Relaxed point defects in BaSrAuGe3 (Fmmm)

Each is one defect in a periodic cell, named by the atoms that it adds and removes. Nearby atoms may have rearranged, and its site needn't be the most stable one. Unless it was free, the lattice is the bulk crystal's, which may come from another functional.

One interstitial H atom (Au6Ba6Ge18HSr6), relaxed in r2SCAN with the lattice free:
37
Lattice="-0.004 -4.8066 -7.5678 -0.0089 0.0047 -15.1384 13.1754 -0.0035 7.5769" pbc="T T T"
Ge 6.54 -4.75 -16.38
Ge 2.183 -4.736 -16.382
Ba 4.356 -2.411 -15.123
Ge 2.154 -0.039 -13.847
Ge 4.363 -4.704 -12.601
Ge 13.145 -4.691 -12.605
Au 8.758 -4.724 -12.549
Sr 2.179 -2.372 -11.319
Sr 6.555 -2.371 -11.341
Sr 10.942 -2.381 -11.291
Ge 4.364 -0.037 -10.054
Au 8.761 -0.049 -10.083
Ge 10.94 -4.666 -8.856
Ge 2.163 -4.743 -8.815
Ge 6.567 -4.722 -8.814
Ba 8.739 -2.395 -7.561
Ba 4.357 -2.361 -7.539
Ba 13.16 -2.385 -7.539
Ge 10.966 -0.09 -6.259
Ge 2.187 -0.047 -6.27
Ge 6.548 -0.03 -6.269
Au 4.364 -4.75 -4.996
Au 13.167 -4.714 -4.966
Ge 8.716 -4.609 -5.011
Sr 2.187 -2.39 -3.758
Sr 6.552 -2.387 -3.771
Sr 10.95 -2.396 -3.71
Ge 8.735 -0.094 -2.48
Au 4.371 -0.027 -2.528
Au 13.165 -0.048 -2.534
Ge 10.971 -4.711 -1.223
Ba 8.754 -2.378 0.045
Ba 13.154 -2.408 0.021
Ge 6.561 -0.07 1.277
Ge 10.935 -0.046 1.301
H 10.946 -1.697 1.356
Ge 13.159 -0.082 5.102

One Ba vacancy (Au8Ba7Ge24Sr8), relaxed in r2SCAN:
47
Lattice="0 9.6502 0 8.7528 -4.8251 -7.5443 -17.5057 -19.3004 0" pbc="T T T"
Ge -6.573 -19.265 -6.293
Ge -6.602 -14.566 -6.278
Ge -2.201 -9.618 -6.272
Ge -2.185 -4.843 -6.277
Ge 2.185 -4.843 -6.277
Ge 2.201 0.032 -6.272
Ge 6.573 0.035 -6.293
Ge 6.602 4.735 -6.278
Ge -8.753 -14.311 -5.098
Ge -4.395 -9.724 -5.057
Ge 4.395 -0.074 -5.057
Au -4.403 -14.429 -4.991
Au -8.753 -9.667 -5
Ge 0 -4.766 -5.049
Au 0 -0.047 -4.954
Au 4.403 4.871 -4.991
Sr -10.946 -16.896 -3.766
Sr -10.913 -12.051 -3.817
Sr -6.593 -12.051 -3.817
Sr -6.559 -7.246 -3.766
Sr -2.194 -2.42 -3.778
Sr 2.194 -2.42 -3.778
Sr -2.16 -7.226 -3.727
Sr 2.16 2.425 -3.727
Au -13.156 -19.254 -2.553
Au -8.753 -14.522 -2.59
Au -4.35 -9.604 -2.553
Ge -13.148 -14.549 -2.487
Ge -8.753 -9.591 -2.495
Ge -4.358 -4.899 -2.487
Au 0 -4.841 -2.544
Ge 0 0.164 -2.447
Ge -15.325 -14.44 -1.252
Ge -10.954 -14.443 -1.272
Ge -15.355 -9.741 -1.266
Ge -10.938 -9.668 -1.268
Ge -6.568 -9.668 -1.268
Ge -6.552 -4.793 -1.272
Ge -2.18 -4.79 -1.252
Ge -2.151 -0.09 -1.266
Ba -13.121 -12.07 0
Ba -13.209 -7.247 0
Ba -8.753 -7.231 0
Ba -8.753 -2.398 0
Ba -4.385 -2.42 0
Ba -4.297 2.404 0
Ba 0 7.224 0

One Sr vacancy (Au8Ba8Ge24Sr7), relaxed in r2SCAN:
47
Lattice="0 9.6502 0 8.7528 -4.8251 -7.5443 -17.5057 -19.3004 0" pbc="T T T"
Ba -8.715 -21.713 -7.478
Ba -4.414 -12.063 -7.478
Ba -0.024 -12.052 -7.514
Ba 4.401 -2.423 -7.514
Ge -6.547 -19.236 -6.265
Ge -6.582 -14.54 -6.265
Ge -2.164 -14.445 -6.285
Ge -2.222 -9.63 -6.268
Ge 2.174 -4.799 -6.296
Ge 2.202 -0.027 -6.296
Ge 6.54 -0.03 -6.285
Ge 6.598 4.805 -6.268
Au -8.768 -19.211 -5.003
Ge -8.731 -14.495 -5.041
Ge -4.398 -9.63 -5.041
Au -4.362 -4.915 -5.003
Ge 0.007 -4.843 -5.046
Au -0.004 0.017 -5
Ge 4.369 0.017 -5.046
Au 4.38 4.809 -5
Sr -10.951 -16.888 -3.772
Sr -10.86 -12.063 -3.772
Sr -6.565 -7.238 -3.772
Sr -2.178 -7.238 -3.772
Sr -2.269 -2.413 -3.772
Sr 2.188 -2.413 -3.772
Sr 2.188 2.413 -3.772
Au -13.126 -19.284 -2.544
Ge -13.136 -14.493 -2.498
Ge -8.731 -9.63 -2.503
Au -4.362 -9.56 -2.541
Au -8.768 -4.915 -2.541
Ge -4.398 -4.845 -2.503
Au -0.004 -4.842 -2.544
Ge 0.007 0.017 -2.498
Ge -10.966 -14.445 -1.259
Ge -10.907 -9.63 -1.276
Ge -6.582 -9.586 -1.279
Ge -6.547 -4.889 -1.279
Ge -2.222 -4.845 -1.276
Ge -2.164 -0.03 -1.259
Ge -15.304 -14.449 -1.248
Ge -15.331 -9.677 -1.248
Ba -8.715 -2.413 -0.066
Ba -4.414 -2.413 -0.066
Ba -13.105 -12.052 -0.031
Ba -0.024 7.227 -0.031

One Au vacancy (Au7Ba8Ge24Sr8), relaxed in r2SCAN:
47
Lattice="0 9.6502 0 8.7528 -4.8251 -7.5443 -17.5057 -19.3004 0" pbc="T T T"
Ba -8.753 -21.736 -7.511
Ba -8.753 -16.864 -7.511
Ba -4.378 -16.904 -7.533
Ba -4.378 -12.047 -7.533
Ba 4.378 -7.253 -7.533
Ba 4.378 -2.397 -7.533
Ge -6.604 -14.475 -6.267
Ge -6.552 -9.65 -6.269
Ge -2.229 -9.65 -6.288
Ge -2.172 -4.825 -6.278
Ge 2.172 -4.825 -6.278
Ge 2.229 0 -6.288
Ge 6.552 0 -6.269
Ge 6.604 4.825 -6.267
Ge 0 -4.825 -5.06
Au -8.753 -9.65 -4.988
Ge -4.38 -9.65 -5.025
Au -4.374 -4.825 -4.981
Au 0 0 -5
Ge 4.38 0 -5.025
Au 4.374 4.825 -4.981
Ge -8.753 -14.475 -4.942
Sr -10.929 -16.854 -3.761
Sr -10.929 -12.097 -3.761
Sr -6.576 -12.097 -3.761
Sr -6.576 -7.204 -3.761
Sr -2.185 -7.242 -3.77
Sr -2.185 -2.408 -3.77
Sr 2.185 -2.408 -3.77
Sr 2.185 2.408 -3.77
Au 0 -4.825 -2.557
Au -13.119 -19.3 -2.531
Ge -13.148 -14.475 -2.46
Ge -8.753 -9.65 -2.491
Au -4.386 -9.65 -2.531
Ge -4.358 -4.825 -2.46
Ge 0 0 -2.487
Ge -15.323 -14.475 -1.263
Ge -10.953 -14.475 -1.284
Ge -10.922 -9.65 -1.252
Ge -6.584 -9.65 -1.252
Ge -6.553 -4.825 -1.284
Ge -2.183 -4.825 -1.263
Ge -15.322 -9.65 -1.245
Ge -2.184 0 -1.245
Ba -8.753 -7.2 -0.044
Ba -8.753 -2.45 -0.044

One Ge vacancy (Au8Ba8Ge23Sr8), relaxed in r2SCAN:
47
Lattice="0 9.6502 0 8.7528 -4.8251 -7.5443 -17.5057 -19.3004 0" pbc="T T T"
Ba -8.684 -21.793 -7.515
Ba -8.684 -16.808 -7.515
Ba -4.415 -16.845 -7.532
Ba -4.415 -12.106 -7.532
Ge -2.138 -14.475 -6.377
Ge -6.553 -9.65 -6.268
Ge -2.243 -9.65 -6.289
Ge 2.16 -4.825 -6.287
Ge 2.214 0 -6.266
Ge 6.567 0 -6.323
Ge 6.605 4.825 -6.226
Ge -8.652 -14.475 -5.06
Ge 4.411 0 -5.086
Au -8.755 -9.65 -5.013
Ge -4.388 -9.65 -5.033
Au -0.028 -9.65 -5.041
Ge -0.012 -4.825 -5.037
Au 4.363 4.825 -5.006
Au -4.08 -4.825 -4.849
Sr -10.932 -16.863 -3.791
Sr -10.932 -12.087 -3.791
Sr -2.149 -7.287 -3.753
Sr -2.149 -2.363 -3.753
Sr 2.197 -2.395 -3.772
Sr 2.197 2.395 -3.772
Sr -6.585 -12.095 -3.725
Sr -6.585 -7.205 -3.725
Au -13.163 -19.3 -2.597
Au -8.83 -14.475 -2.561
Ge -13.145 -14.475 -2.495
Ge -8.739 -9.65 -2.511
Au -4.353 -9.65 -2.531
Au 0.032 -4.825 -2.536
Ge 0.046 0 -2.531
Ge -4.445 -4.825 -2.429
Ge -15.315 -19.3 -1.263
Ge -15.302 -14.475 -1.258
Ge -10.938 -9.65 -1.349
Ge -6.572 -9.65 -1.268
Ge -2.175 -4.825 -1.302
Ge -11.001 -14.475 -1.243
Ge -6.628 -4.825 -1.23
Ge -2.136 0 -1.243
Ba -8.766 -7.25 -0.01
Ba -8.766 -2.4 -0.01
Ba -4.372 -2.42 -0.004
Ba -4.372 2.42 -0.004
